Relaxed structures from a DFT study of an N vacancy near the interface of SiO2 on GaN(1-100)

They can include metastable forms and reference structures, such as a clean host or a free molecule. Learned potentials proposed many of the starting structures, and made any amorphous part.

A periodic cell (Ga80H4N79O70Si35, charge +1), relaxed in r2SCAN:
268
Lattice="12.7344 0 0 0 10.3688 0 -0.7418 0.9081 25.2844" pbc="T T T"
Ga 1.403 7.714 0.145
N 10.91 4.69 0.37
O 1.529 10.242 0.37
Ga 10.935 2.727 0.552
Ga 1.442 2.775 0.625
N 4.598 4.831 0.596
N 10.904 9.864 0.619
N 7.728 4.596 0.656
N 1.419 4.715 0.66
Ga 10.976 7.897 0.657
Ga 7.761 8.001 0.659
Ga 4.639 2.885 0.768
Ga 4.556 8.038 0.809
N 4.663 10.005 0.756
N 7.747 9.979 0.85
Ga 7.773 2.685 0.903
Ga 12.507 0.239 1.476
N 12.556 2.168 1.522
Ga 9.356 5.354 1.517
Ga 12.497 5.403 1.47
Ga 3.069 0.295 1.633
N 3.017 2.221 1.627
Ga 6.195 5.423 1.631
Ga 2.992 5.484 1.588
N 9.351 7.301 1.592
N 12.541 7.321 1.585
Ga 9.381 0.2 1.698
N 9.447 2.144 1.69
N 2.955 7.406 1.654
N 6.194 7.365 1.657
Ga 6.195 0.252 1.795
N 6.153 2.191 1.79
N 12.529 4.757 3.336
N 12.575 9.953 3.313
Ga 12.546 2.807 3.388
N 2.994 4.791 3.413
N 9.372 4.765 3.387
Ga 9.377 7.953 3.441
Ga 12.567 7.972 3.378
N 2.982 9.974 3.417
Ga 2.993 2.845 3.467
Ga 9.404 2.813 3.492
N 6.175 4.791 3.464
Ga 2.956 8.001 3.454
Ga 6.182 7.986 3.502
N 9.382 9.915 3.492
Ga 6.18 2.842 3.572
N 6.177 9.939 3.565
Ga 1.386 0.238 4.333
Ga 10.994 0.208 4.348
N 1.389 2.191 4.346
Ga 1.376 5.419 4.321
Ga 10.971 5.414 4.324
Ga 4.564 0.237 4.413
Ga 7.797 0.219 4.424
N 4.564 2.191 4.416
N 7.805 2.179 4.414
N 10.995 2.164 4.377
Ga 4.568 5.441 4.377
Ga 7.792 5.415 4.366
N 1.381 7.37 4.395
N 4.563 7.386 4.407
N 7.788 7.359 4.399
N 10.981 7.363 4.373
Ga 1.385 2.833 6.19
Ga 4.572 2.84 6.239
Ga 7.789 2.829 6.242
Ga 10.966 2.825 6.208
N 1.383 4.788 6.172
N 4.576 4.793 6.213
N 7.781 4.783 6.208
N 10.957 4.781 6.176
Ga 1.391 8.012 6.227
Ga 4.565 8.015 6.244
Ga 7.779 8.006 6.239
Ga 10.977 8.003 6.213
N 1.391 9.97 6.174
N 4.562 9.968 6.232
N 7.78 9.959 6.246
N 10.978 9.959 6.191
N -0.191 2.192 7.132
N 2.971 2.197 7.118
N 6.181 2.197 7.133
Ga -0.198 5.427 7.128
Ga 2.969 5.435 7.117
Ga 6.181 5.43 7.126
Ga 9.377 5.422 7.13
N 9.385 7.374 7.143
Ga -0.181 10.605 7.129
Ga 2.967 10.611 7.132
Ga 6.168 10.609 7.13
Ga 9.386 10.605 7.129
N 9.38 2.192 7.155
N -0.178 7.38 7.189
N 2.972 7.388 7.187
N 6.167 7.381 7.152
Ga 2.973 2.847 8.94
Ga -0.207 2.844 8.959
Ga 6.179 2.849 8.963
Ga 9.361 2.842 8.994
N -0.207 4.801 8.977
N 2.965 4.805 8.954
N 6.178 4.802 8.968
N 9.368 4.793 8.976
Ga -0.164 8.025 9.041
Ga 2.971 8.034 9.043
Ga 6.157 8.026 8.989
Ga 9.386 8.024 8.973
N -0.186 9.974 8.967
N 2.97 9.98 8.965
N 6.159 9.976 8.958
N 9.372 9.979 8.965
N 1.386 2.191 9.845
N 4.577 2.199 9.841
Ga 7.754 10.634 9.849
N 7.756 2.221 9.922
N 10.95 2.213 9.924
Ga 7.777 5.42 9.903
Ga 10.943 5.425 9.934
Ga 1.383 5.469 9.896
Ga 4.568 5.456 9.855
N 7.777 7.374 9.852
N 10.97 7.379 9.944
Ga 1.396 10.594 9.916
Ga 4.564 10.607 9.881
Ga 10.963 10.621 9.885
N 4.564 7.406 9.976
N 1.416 7.414 10.075
Ga 1.39 2.893 11.618
Ga 4.554 2.872 11.634
Ga 7.781 8.053 11.636
N 4.563 4.831 11.665
N 1.369 4.858 11.715
N 1.4 9.956 11.749
N 4.542 9.981 11.706
N 7.734 9.998 11.656
N 10.964 9.973 11.705
Ga 7.725 2.855 11.778
Ga 10.952 2.868 11.761
N 7.785 4.797 11.762
N 10.912 4.818 11.798
Ga 4.585 8.048 11.842
Ga 10.972 8.025 11.764
Ga 1.421 8.036 12.01
N 2.959 2.251 12.514
N -0.147 2.176 12.603
N 9.345 2.169 12.622
Ga 6.156 5.404 12.63
N 6.257 7.362 12.626
N 9.333 7.445 12.644
Ga 6.144 10.578 12.636
Ga 9.339 10.603 12.574
N 6.095 2.172 12.684
Ga -0.208 5.392 12.746
Ga 2.994 5.445 12.653
Ga -0.193 10.576 12.67
Ga 2.978 10.637 12.703
Ga 9.329 5.466 12.772
N -0.224 7.349 12.928
N 3.11 7.406 13.139
H 9.36 2.446 13.606
Si 0.052 2.786 14.235
Si 2.907 2.893 14.153
O 5.982 4.444 14.166
O 2.883 4.48 14.156
O 6.092 9.594 14.178
O 9.213 9.798 14.179
H 2.929 10.287 14.18
Si 5.766 2.866 14.284
O -0.208 4.365 14.259
Si 6.383 8.024 14.261
Si 9.241 8.2 14.252
O -0.228 9.666 14.262
Si 12.164 8.128 14.523
O 9.277 5.097 14.561
O 1.522 2.336 14.795
O 4.29 2.385 14.81
Si 3.625 7.533 14.924
O 7.84 7.664 14.901
O 11.684 1.924 15.043
O 5.211 7.187 15.001
O 10.628 7.756 14.95
O 6.71 2.168 15.364
O 0.216 7.552 15.818
O 3.595 8.944 15.814
O 2.887 6.457 15.884
Si 9.19 4.731 16.116
O 10.151 3.473 16.42
Si 11.245 2.338 16.528
O 7.743 4.19 16.582
Si 7.163 2.714 16.809
O 8.103 1.484 17.223
O 9.544 5.854 17.224
O 10.69 1.054 17.34
O -0.201 2.941 17.294
Si 0.101 7.508 17.435
Si 3.816 9.137 17.414
Si 2.746 6.361 17.497
O 1.178 6.392 17.91
O 6.081 2.912 17.983
O 0.523 8.974 17.986
O 2.788 10.293 17.957
O 11.435 7.249 18.146
O 3.417 7.721 18.105
O 5.238 9.541 18.104
Si 9.31 1.14 18.186
O 3.446 5.075 18.181
Si 10.055 6.537 18.581
Si 1.371 10.109 18.677
Si 0.282 2.647 18.793
O 9.043 10.119 18.899
O 0.549 1.057 18.955
O 1.621 3.434 19.038
O 8.931 7.576 19.094
O 9.42 2.371 19.238
Si 3.054 4.018 19.355
Si 5.685 2.577 19.501
O 4.088 2.801 19.521
Si 5.667 9.86 19.653
O 6.034 1.042 19.843
O 11.92 3.06 19.883
O 10.367 5.617 19.897
Si 8.576 8.933 19.863
O 6.966 9.005 20.109
O 1.713 9.639 20.288
Si 10.505 2.51 20.427
O 6.417 3.476 20.641
O 4.382 9.577 20.66
O 2.968 4.722 20.801
O 3.222 7.262 20.835
O 10.747 1.014 20.96
O 8.088 5.473 21.119
Si 3.043 8.813 21.068
O 5.376 5.814 21.172
O 9.449 9.083 21.247
Si 9.679 5.159 21.3
O 9.92 3.563 21.484
Si 6.645 4.835 21.489
Si 3.788 5.895 21.502
O -0.622 9.178 21.492
Si 10.69 9.991 21.759
Si 0.816 9.76 21.888
O 2.14 8.988 22.425
O 10.342 5.82 22.649
O 0.531 11.117 22.705
O 6.681 4.673 23.105
O 3.42 5.855 23.078
O 10.708 10.433 23.304
O 2.724 0.93 23.74
O 8.314 11.011 23.777
O 5.513 11.092 23.824
O 8.278 6.594 23.908
Si 1.199 1.395 24.062
Si 9.885 6.473 24.077
O 5.638 6.794 24.06
O 0.863 2.941 24.228
Si 6.909 5.834 24.213
Si 9.837 1.015 24.267
O 10.192 2.575 24.329
O 10.466 7.933 24.329
Si 4.056 6.624 24.351
H 7.043 8.72 24.431
Si 6.955 1.163 24.494
Si 4.12 1.313 24.452
O 4.152 2.908 24.503
O 3.535 8.117 24.494
O 7.076 2.737 24.608
H 0.709 5.944 24.973

A periodic cell (Ga80H4N79O70Si35, charge -3), relaxed in r2SCAN:
268
Lattice="12.7344 0 0 0 10.3688 0 -0.7418 0.9081 25.2844" pbc="T T T"
N 10.89 4.682 0.386
Ga 10.941 2.707 0.62
N 1.384 4.652 0.639
N 4.569 4.869 0.612
N 10.733 9.858 0.639
Ga 1.426 2.662 0.685
N 7.715 4.631 0.676
Ga 10.967 7.919 0.68
Ga 7.741 8.033 0.672
N 4.776 10.042 0.67
Ga 4.619 2.904 0.804
Ga 4.517 8.107 0.761
Ga 1.422 8.836 0.83
N 7.737 10.004 0.841
Ga 7.771 2.718 0.939
Ga 12.486 0.066 1.514
Ga 3.018 0.209 1.533
Ga 12.499 5.41 1.484
N 12.534 2.089 1.568
N 3.034 2.208 1.645
Ga 9.352 5.363 1.551
Ga 2.911 5.534 1.554
N 9.321 7.301 1.601
N 12.512 7.311 1.616
N 6.146 7.39 1.642
N 2.875 7.49 1.617
Ga 9.336 0.214 1.742
N 9.426 2.161 1.739
Ga 6.163 5.451 1.65
Ga 6.19 0.278 1.79
N 6.151 2.221 1.81
Ga 12.528 2.767 3.407
N 12.513 4.728 3.351
N 2.971 4.805 3.39
N 9.35 4.762 3.41
Ga 12.52 7.975 3.425
Ga 2.981 2.835 3.465
Ga 9.386 2.814 3.536
N 6.158 4.801 3.473
Ga 2.947 8.04 3.474
Ga 6.154 8.001 3.495
Ga 9.352 7.953 3.453
N 9.345 9.913 3.53
N 12.492 9.94 3.473
N 3.012 9.989 3.487
Ga 6.165 2.851 3.596
N 6.162 9.952 3.564
Ga 1.378 0.219 4.348
Ga 1.36 5.407 4.324
Ga 10.959 5.394 4.339
Ga 4.55 0.244 4.438
Ga 10.952 0.202 4.419
N 1.383 2.179 4.362
N 4.555 2.202 4.436
N 7.781 2.176 4.444
N 10.967 2.159 4.417
Ga 4.539 5.436 4.376
Ga 7.77 5.418 4.383
N 10.937 7.337 4.395
N 1.368 7.358 4.399
N 4.547 7.378 4.401
N 7.755 7.36 4.402
Ga 7.767 0.215 4.451
Ga 1.375 2.811 6.199
Ga 10.948 2.811 6.238
N 1.372 4.767 6.181
N 4.562 4.782 6.218
N 7.763 4.771 6.223
N 10.938 4.762 6.197
Ga 1.377 7.998 6.232
Ga 4.551 8.004 6.247
Ga 7.756 7.994 6.246
Ga 10.948 7.985 6.229
N 1.382 9.953 6.211
Ga 4.559 2.829 6.257
Ga 7.77 2.818 6.269
N 7.757 9.946 6.274
N 10.935 9.938 6.256
N 4.566 9.955 6.264
N -0.203 2.167 7.147
N 2.962 2.172 7.135
Ga -0.209 5.405 7.134
Ga 2.956 5.415 7.127
Ga 6.162 5.413 7.141
Ga 9.359 5.402 7.147
Ga -0.197 10.579 7.147
N 6.166 2.181 7.163
N 9.358 2.174 7.185
N -0.201 7.355 7.181
N 2.963 7.366 7.189
N 6.151 7.362 7.161
N 9.356 7.352 7.158
Ga 2.96 10.585 7.151
Ga 6.153 10.592 7.164
Ga 9.357 10.587 7.17
Ga -0.216 2.812 8.971
Ga 2.967 2.814 8.954
Ga 6.167 2.823 8.99
Ga 9.345 2.815 9.019
N -0.219 4.766 8.985
N 2.962 4.77 8.967
N 6.172 4.775 8.989
N 9.353 4.764 8.998
Ga -0.178 7.991 9.03
Ga 2.962 7.998 9.047
Ga 6.143 7.995 9.002
Ga 9.367 7.995 8.985
N -0.201 9.942 8.989
N 2.967 9.946 8.99
N 6.152 9.947 8.993
N 9.349 9.949 9.005
N 1.377 2.149 9.855
N 4.569 2.159 9.868
N 10.938 2.177 9.941
Ga 1.374 5.433 9.896
Ga 4.559 5.424 9.874
Ga 7.767 5.387 9.93
Ga 10.935 5.391 9.939
N 7.765 7.339 9.875
N 10.953 7.345 9.945
Ga 1.386 10.553 9.926
Ga 4.554 10.568 9.911
Ga 7.739 10.605 9.883
Ga 10.952 10.586 9.902
N 7.743 2.192 9.962
N 4.558 7.371 9.992
N 1.397 7.374 10.053
Ga 1.38 2.846 11.623
Ga 4.555 2.829 11.656
N 1.361 4.806 11.716
N 4.568 4.783 11.688
Ga 7.777 8.015 11.654
N 4.542 9.941 11.745
N 10.956 9.933 11.729
N 7.726 9.961 11.693
Ga 7.715 2.82 11.812
Ga 10.946 2.829 11.767
N 7.789 4.763 11.808
N 10.907 4.777 11.809
Ga 10.967 7.984 11.758
N 1.394 9.913 11.764
Ga 4.567 7.998 11.864
Ga 1.436 7.977 11.985
N 2.952 2.208 12.53
N -0.161 2.121 12.624
Ga 9.335 10.568 12.589
N 6.091 2.125 12.742
N 9.342 2.133 12.651
Ga -0.207 5.348 12.738
Ga 2.983 5.421 12.65
Ga 6.149 5.364 12.654
N 6.265 7.321 12.653
N 9.335 7.411 12.669
Ga -0.193 10.515 12.689
Ga 6.138 10.527 12.676
Ga 2.965 10.589 12.721
Ga 9.346 5.429 12.801
N -0.242 7.3 12.912
N 3.166 7.343 13.209
H 9.373 2.411 13.633
Si 0.04 2.746 14.237
Si 2.89 2.856 14.157
O 2.869 4.442 14.158
O 5.992 4.404 14.207
O 6.123 9.534 14.225
O 9.213 9.772 14.208
H 2.902 10.282 14.207
Si 5.749 2.831 14.325
O -0.205 4.325 14.265
Si 6.412 7.961 14.286
Si 9.255 8.175 14.265
O -0.209 9.595 14.29
Si 12.174 8.047 14.5
O 9.428 5.031 14.605
O 1.508 2.294 14.804
O 4.266 2.36 14.844
Si 3.7 7.438 14.936
O 7.874 7.612 14.932
O 10.634 7.738 14.976
O 11.661 1.914 15.077
O 5.291 7.086 15.058
O 6.662 2.145 15.446
O 0.209 7.34 15.744
O 3.705 8.885 15.743
O 2.949 6.399 15.933
Si 9.335 4.717 16.167
Si 11.367 2.317 16.599
O 10.358 3.543 16.61
O 7.885 4.135 16.569
Si 7.264 2.686 16.827
O 8.253 1.463 17.139
O 0.013 2.786 17.286
O 9.602 5.886 17.261
Si 3.94 9.151 17.324
O 10.794 1.057 17.444
Si 0.147 7.557 17.35
Si 2.836 6.401 17.547
O 0.473 9.133 17.548
O 2.861 10.307 17.71
O 1.278 6.567 17.964
O 5.342 9.605 18.036
O 6.294 2.894 18.089
O 3.642 7.721 18.052
Si 9.369 1.122 18.211
O 11.524 7.282 18.17
O 3.461 5.095 18.269
Si 1.466 9.994 18.466
Si 10.148 6.558 18.613
Si 0.42 2.511 18.82
O 9.041 10.103 18.901
O 0.775 0.956 19.003
O 1.66 3.435 19.139
O 9.01 7.575 19.14
O 9.405 2.338 19.286
O 4.16 2.751 19.41
Si 3.121 3.976 19.398
Si 5.75 2.525 19.551
Si 5.668 9.812 19.636
O 1.823 9.056 19.715
O 11.957 2.942 19.794
O 6.053 0.987 19.902
O 10.449 5.624 19.927
Si 8.599 8.927 19.894
O 6.983 8.961 20.094
Si 10.563 2.447 20.419
O 4.348 9.461 20.532
O 6.406 3.417 20.739
O 3.265 7.123 20.802
Si 2.944 8.683 20.8
O 10.771 0.943 20.928
O 3.143 4.57 20.891
O 8.156 5.366 21.114
O 5.465 5.808 21.196
Si 9.756 5.124 21.321
O 9.458 9.085 21.283
O 10.065 3.538 21.483
Si 6.697 4.797 21.537
Si 3.872 5.84 21.535
O -0.615 9.143 21.748
Si 10.704 9.981 21.831
O 0.81 1.013 22.112
O 2.094 8.977 22.149
Si 0.719 9.765 22.416
O 10.357 5.805 22.681
O 6.718 4.694 23.148
O 3.462 5.823 23.098
O 10.718 10.529 23.335
O 2.923 1.038 23.49
Si 1.34 1.319 23.653
O 8.309 11.057 23.721
O 5.588 11.194 23.738
O 8.282 6.622 23.905
Si 9.889 6.472 24.114
O 5.628 6.82 24.07
O 0.745 10.091 24.074
Si 6.911 5.874 24.248
Si 9.799 1.05 24.32
O 10.492 7.93 24.339
Si 4.199 1.385 24.404
O 0.8 2.622 24.356
O 10.151 2.611 24.363
Si 4.042 6.643 24.37
H 7.029 8.744 24.442
Si 6.985 1.207 24.495
O 4.195 2.984 24.514
O 3.459 8.117 24.47
O 7.133 2.777 24.645
H 0.651 5.885 24.954

A periodic cell (Ga80H4N79O70Si35, charge -2, net moment 1 μB), relaxed in r2SCAN:
268
Lattice="12.7344 0 0 0 10.3688 0 -0.7418 0.9081 25.2844" pbc="T T T"
N 10.883 4.663 0.408
Ga 10.942 2.676 0.602
Ga 1.445 2.757 0.642
N 4.554 4.88 0.628
N 7.695 4.615 0.691
N 1.373 4.734 0.663
Ga 10.904 7.922 0.671
Ga 7.709 8.031 0.674
Ga 4.475 8.109 0.742
Ga 1.228 8.359 0.749
N 10.79 9.863 0.653
N 4.605 10.058 0.655
Ga 4.604 2.918 0.808
Ga 7.751 2.701 0.947
N 7.693 10.001 0.865
Ga 12.628 0.063 1.474
N 12.571 2.086 1.528
Ga 9.33 5.349 1.545
Ga 12.469 5.401 1.479
Ga 2.894 0.277 1.565
Ga 2.915 5.54 1.567
Ga 6.149 5.457 1.647
N 9.293 7.296 1.617
N 12.469 7.319 1.638
N 6.108 7.403 1.646
N 2.851 7.496 1.643
Ga 9.338 0.205 1.726
N 9.422 2.151 1.734
N 3.016 2.261 1.661
Ga 6.107 0.271 1.764
N 6.127 2.211 1.818
N 12.498 4.736 3.349
Ga 12.53 2.767 3.377
N 2.959 4.828 3.408
N 9.336 4.764 3.416
N 12.508 9.947 3.435
Ga 9.377 2.813 3.523
Ga 2.969 2.861 3.474
N 6.143 4.808 3.478
Ga 6.132 8.011 3.492
Ga 9.331 7.957 3.457
Ga 12.499 7.99 3.451
Ga 2.929 8.052 3.484
N 9.336 9.915 3.525
N 2.984 9.998 3.475
Ga 6.15 2.855 3.592
N 6.131 9.96 3.554
Ga 1.343 5.418 4.326
Ga 10.943 5.395 4.337
Ga 1.366 0.234 4.352
Ga 7.749 0.223 4.427
Ga 10.952 0.21 4.384
Ga 4.53 0.257 4.429
N 1.372 2.193 4.367
N 4.539 2.214 4.445
N 7.771 2.183 4.441
N 10.969 2.166 4.401
Ga 4.531 5.449 4.382
Ga 7.756 5.423 4.379
N 10.923 7.343 4.402
N 1.348 7.369 4.409
N 4.527 7.392 4.41
N 7.734 7.367 4.405
Ga 1.361 2.827 6.199
Ga 10.943 2.819 6.224
N 1.359 4.782 6.187
N 4.551 4.797 6.226
N 7.753 4.782 6.224
N 10.93 4.773 6.199
Ga 1.364 8.012 6.239
Ga 4.537 8.02 6.249
Ga 7.743 8.007 6.242
Ga 10.938 7.999 6.232
N 1.37 9.967 6.212
N 10.935 9.952 6.234
Ga 4.548 2.843 6.259
Ga 7.761 2.828 6.261
N 4.547 9.97 6.259
N 7.745 9.959 6.26
N 2.949 2.191 7.138
N 12.52 2.182 7.149
Ga 2.944 5.431 7.127
Ga 6.155 5.427 7.14
Ga 9.349 5.415 7.143
Ga 12.513 5.419 7.137
Ga -0.209 10.594 7.144
Ga 2.947 10.605 7.149
Ga 9.349 10.599 7.148
N 6.157 2.195 7.16
N 9.353 2.187 7.176
N -0.21 7.371 7.196
N 2.949 7.382 7.197
N 6.138 7.376 7.162
N 9.346 7.366 7.156
Ga 6.143 10.606 7.152
Ga -0.226 2.829 8.97
Ga 2.956 2.834 8.955
Ga 6.161 2.84 8.984
Ga 9.34 2.829 9.01
N -0.225 4.786 8.989
N 2.951 4.791 8.969
N 6.164 4.792 8.989
N 9.347 4.779 8.995
Ga -0.185 8.01 9.043
Ga 2.951 8.02 9.049
Ga 6.136 8.013 8.997
Ga 9.36 8.012 8.98
N -0.209 9.96 8.988
N 2.955 9.966 8.988
N 6.141 9.964 8.983
N 9.344 9.967 8.989
N 1.367 2.172 9.857
N 4.561 2.182 9.863
N 10.93 2.195 9.939
Ga 4.552 5.441 9.869
Ga 7.763 5.404 9.927
Ga 10.926 5.409 9.941
Ga 1.366 5.453 9.901
N 7.757 7.356 9.865
N 10.946 7.363 9.949
Ga 1.376 10.576 9.927
Ga 4.546 10.591 9.901
Ga 7.732 10.622 9.87
Ga 10.941 10.604 9.898
N 7.737 2.209 9.952
N 4.546 7.389 9.984
N 1.394 7.396 10.076
Ga 1.375 2.869 11.627
Ga 7.771 8.033 11.643
Ga 4.549 2.848 11.654
N 1.358 4.831 11.72
N 4.559 4.805 11.681
N 4.531 9.961 11.731
N 7.719 9.979 11.677
N 10.946 9.952 11.723
Ga 7.711 2.836 11.805
Ga 10.939 2.848 11.768
N 7.785 4.778 11.8
N 10.903 4.796 11.806
Ga 4.568 8.023 11.846
Ga 10.957 8.003 11.764
N 1.385 9.934 11.762
Ga 1.414 8.008 12.005
N 2.948 2.229 12.523
N -0.165 2.146 12.616
N 9.335 2.149 12.645
Ga 6.144 5.38 12.649
N 6.252 7.337 12.626
Ga 9.324 10.584 12.586
N 6.087 2.143 12.725
Ga -0.216 5.369 12.746
Ga 2.98 5.426 12.653
N 9.322 7.424 12.659
Ga -0.205 10.543 12.686
Ga 6.132 10.547 12.663
Ga 2.959 10.614 12.717
Ga 9.34 5.441 12.806
N -0.246 7.323 12.918
N 3.117 7.375 13.146
H 9.363 2.426 13.628
Si 0.036 2.763 14.239
Si 2.893 2.87 14.159
O 5.991 4.416 14.192
O 2.88 4.457 14.159
O 6.101 9.547 14.201
O 9.178 9.783 14.195
H 2.893 10.29 14.198
Si 5.755 2.843 14.321
O -0.198 4.344 14.261
Si 6.383 7.974 14.265
Si 9.228 8.186 14.259
O -0.231 9.623 14.278
Si 12.154 8.079 14.514
O 9.45 5.042 14.598
O 1.507 2.308 14.791
O 4.271 2.365 14.829
Si 3.651 7.487 14.906
O 7.841 7.614 14.908
O 5.233 7.093 14.988
O 10.611 7.756 14.96
O 11.652 1.928 15.06
O 6.678 2.157 15.426
O 3.697 8.92 15.722
O 0.181 7.4 15.766
O 2.875 6.45 15.874
Si 9.355 4.722 16.167
O 7.9 4.14 16.539
Si 11.365 2.303 16.598
O 10.382 3.552 16.607
Si 7.257 2.706 16.823
O 8.222 1.477 17.169
O 0.027 2.722 17.28
O 9.611 5.89 17.257
Si 3.925 9.164 17.322
O 10.765 1.044 17.41
Si 0.121 7.599 17.382
Si 2.805 6.421 17.5
O 0.443 9.171 17.601
O 2.838 10.308 17.706
O 6.254 2.958 18.049
O 1.259 6.59 17.952
O 3.644 7.713 18.007
O 5.328 9.614 18.03
Si 9.359 1.107 18.212
O 3.442 5.097 18.172
O 11.496 7.306 18.186
Si 1.47 9.998 18.521
Si 10.13 6.561 18.626
Si 0.433 2.514 18.827
O 9.055 10.067 18.862
O 0.823 0.977 19.086
O 1.648 3.481 19.11
O 8.963 7.549 19.142
O 9.418 2.298 19.309
O 4.147 2.808 19.421
Si 3.108 4.033 19.358
Si 5.739 2.572 19.522
Si 5.669 9.856 19.628
O 1.858 9.03 19.726
O 6.074 1.035 19.839
O 11.955 2.949 19.782
O 10.443 5.622 19.933
Si 8.602 8.924 19.89
O 6.984 9.007 20.098
Si 10.583 2.422 20.434
O 4.35 9.574 20.54
O 6.408 3.446 20.713
O 3.115 4.706 20.812
O 3.313 7.263 20.949
Si 2.944 8.814 20.887
O 10.84 0.935 20.96
O 8.162 5.367 21.143
O 5.473 5.838 21.198
O 9.504 9.077 21.245
Si 9.762 5.111 21.328
O 10.075 3.526 21.485
Si 6.691 4.812 21.533
Si 3.88 5.905 21.542
O -0.562 9.11 21.806
Si 10.774 9.938 21.827
O 2.13 9.232 22.198
O 10.358 5.783 22.7
Si 0.667 9.566 22.828
O 0.461 11.187 22.89
Si 1.505 2.048 23.094
O 6.685 4.68 23.147
O 3.486 5.78 23.111
O 10.639 10.441 23.345
O 2.877 1.169 23.39
O 8.272 11.036 23.772
O 5.53 11.17 23.793
O 8.27 6.582 23.925
Si 9.876 6.448 24.119
O 5.627 6.816 24.103
O 1.005 3.057 24.24
Si 9.788 1.02 24.308
Si 6.892 5.847 24.252
O 0.574 8.866 24.261
Si 4.119 1.411 24.369
O 10.139 2.585 24.35
Si 4.035 6.633 24.368
O 10.441 7.909 24.378
Si 6.941 1.202 24.512
O 4.212 3.002 24.535
O 3.465 8.11 24.468
H 7.033 8.73 24.451
O 7.107 2.77 24.652
H 0.648 5.976 24.981
